Relaxed structures from a DFT study of the gas-phase addition MoO2F2 + H2 → Mo(OH)2F2

They can include metastable forms and fragments. Learned potentials proposed many of the starting structures.

A free molecule (2 F, 2 H, 1 Mo and 2 O atoms, triplet), relaxed in ωB97X-D3(BJ):
7
pbc="F F F"
Mo 0.005 -0.453 0.182
F -0.628 -2.175 0.497
F -1.246 0.472 -0.897
O 1.425 -0.25 -1.018
H 1.232 0.139 -1.884
O -0.066 0.779 1.588
H -0.722 1.489 1.533

A free molecule (2 F, 2 H, 1 Mo and 2 O atoms, singlet), relaxed in ωB97X-D3(BJ):
7
pbc="F F F"
Mo 0.39 0.523 0.086
F 2.03 0.187 0.876
F 0.061 1.974 -1.015
O -0.211 -1.055 -0.779
H 0.274 -1.352 -1.56
O -1.012 0.258 1.3
H -1.533 -0.536 1.092
